Zr2Ru6C (Fm-3m)

This crystal was derived from Hf2Ru6C (Fm-3m; itself a constructed crystal) by replacing Hf by Ti, then replacing Ti by Zr.

r2SCAN: meta-GGA DFT (VASP), gave the structure
PBEsol: plane-wave DFT (GPAW), relaxed for itself
PET-MAD-S 1.6: machine-learned potential, relaxed for itself
LAK: meta-GGA DFT (VASP), at the r2SCAN geometry

Computing times, on virtual CPUs of a shared Intel Xeon server
Method | k-points | One run
r2SCAN (VASP) | 8×8×8 | not given
PBEsol (GPAW) | 8×8×8 | 1.9 min on 2 CPUs
LAK (VASP) | 8×8×8 | not given
mBEEF (VASP) | 8×8×8 | not given
PET-MAD-S 1.6 | n/a | 1 s on 1 CPU
One run is the wall time to compute the 9-atom cell from scratch, at fixed geometry with those k-points, plus any analysis of its bands, orbitals and charges, which differs between methods.

The formation energy's elemental references include diamond-cubic C. Optical values are for the mean permittivity over polarisations, from direct transitions, broadened by 0.1 eV or more, and lack excitons, local fields and phonons. They have a k-mesh of their own (12×12×12), which can leave them a few per cent off. Free electrons have Gaussian fillings of 0.2 eV here, and an assumed damping of 0.1 eV. In tests on known metals, the reflectance of orange or red light was typically 5 points off, but up to 30 in coloured ones such as copper and gold. In tests on known crystals, the index and extinction at 193 nm were typically 0.1 off, and at times 0.6. The density of states is a broadened average over interpolated bands, and can be 20% or more from the value at the Fermi level itself.

The crystal is cubic, Fm-3m (No. 225), with a = 7.996 Å. Its sites are C 4a (0, 0, 0); Ru 24e (0, 0, 0.257); Zr 8c (1/4, 1/4, 1/4).

Property | r2SCAN | PBEsol | PET-MAD-S 1.6 | LAK
Formation energy (eV/atom) | −0.360 | −0.318 | −0.330 | n/a
Volume per atom (Å³) | 14.20 | 13.88 | 14.25 | n/a
Reflectance at 589 nm (%) | 49.6 | 48.1 | n/a | 48.8
Refractive index at 589 nm | 3.88 | 3.69 | n/a | 3.97
Extinction coefficient at 193 nm | 2.78 | 2.59 | n/a | 2.77
Bulk modulus (GPa) | n/a | n/a | 225 | n/a
Density of states at E_F (states/eV per atom) | 0.78 | 0.93 | n/a | 0.69
Highest phonon at Γ (cm⁻¹) | n/a | 575 | 607 | n/a

It has no band gap in r2SCAN, and the states at the Fermi level are mainly Ru d.

At 0 K, PBEsol finds no imaginary vibration at the zone centre.